Relaxed structures: Ta(110) on LaOCl(001) (matlockite structure)

The metal film is strained to fit the substrate, and the learned potential PET-MAD placed it. DFT then relaxed the substrate's upper half and the film's two nearest planes, with the rest of the film rigid.

The substrate's slab alone (16 Cl, 16 La and 16 O atoms), relaxed in r2SCAN+rVV10:
48
Lattice="8.203 0 0 0 8.203 0 0 0 32.489" pbc="T T F"
Cl 2.05 4.1 5.5
Cl 6.151 4.1 5.5
Cl 2.05 8.202 5.5
Cl 6.151 8.202 5.5
La 4.1 2.05 6.896
La 8.201 2.05 6.896
La 4.1 6.151 6.896
La 8.201 6.151 6.896
O 2.049 2.05 8.108
O 6.151 2.05 8.108
O 4.1 4.1 8.108
O 8.201 4.1 8.108
O 2.049 6.151 8.108
O 6.151 6.151 8.108
O 4.1 8.202 8.108
O 8.201 8.202 8.108
La 2.049 4.1 9.319
La 6.151 4.1 9.319
La 2.049 8.202 9.319
La 6.151 8.202 9.319
Cl 0 2.051 10.651
Cl 4.102 2.051 10.651
Cl 0 6.152 10.651
Cl 4.102 6.152 10.651
Cl 2.051 0 12.461
Cl 6.152 0 12.461
Cl 2.051 4.102 12.461
Cl 6.152 4.102 12.461
La 4.1 2.05 13.79
La 8.201 2.05 13.79
La 4.1 6.152 13.79
La 8.201 6.152 13.79
O 2.049 2.05 15.001
O 6.15 2.05 15.001
O 4.1 4.101 15
O 8.201 4.101 15
O 2.049 6.151 15.001
O 6.15 6.151 15.001
O 4.1 8.202 15
O 8.201 8.202 15
La 2.049 4.101 16.211
La 6.151 4.101 16.211
La 2.049 8.202 16.211
La 6.151 8.202 16.211
Cl 4.1 2.05 17.608
Cl 8.202 2.05 17.608
Cl 4.1 6.151 17.608
Cl 8.202 6.151 17.608

The strained film alone (36 Ta atoms), relaxed in r2SCAN+rVV10:
36
Lattice="8.203 0 0 0 8.203 0 0 0 32.489" pbc="T T F"
Ta 2.592 0.024 19.924
Ta 5.327 0.936 19.924
Ta 8.061 1.847 19.924
Ta 2.592 2.758 19.924
Ta 5.327 3.67 19.924
Ta 8.061 4.581 19.924
Ta 2.592 5.493 19.924
Ta 5.327 6.404 19.924
Ta 8.061 7.316 19.924
Ta 6.693 0.023 22.213
Ta 1.224 0.935 22.213
Ta 3.958 1.846 22.213
Ta 6.693 2.758 22.213
Ta 1.224 3.669 22.213
Ta 3.958 4.581 22.213
Ta 6.693 5.492 22.213
Ta 1.224 6.404 22.213
Ta 3.958 7.315 22.213
Ta 2.591 0.023 24.555
Ta 5.325 0.934 24.555
Ta 8.06 1.845 24.555
Ta 2.591 2.757 24.555
Ta 5.325 3.668 24.555
Ta 8.06 4.58 24.555
Ta 2.591 5.491 24.555
Ta 5.325 6.403 24.555
Ta 8.06 7.314 24.555
Ta 6.692 0.023 26.885
Ta 1.224 0.934 26.885
Ta 3.958 1.845 26.885
Ta 6.692 2.757 26.885
Ta 1.224 3.668 26.885
Ta 3.958 4.58 26.885
Ta 6.692 5.491 26.885
Ta 1.224 6.403 26.885
Ta 3.958 7.314 26.885
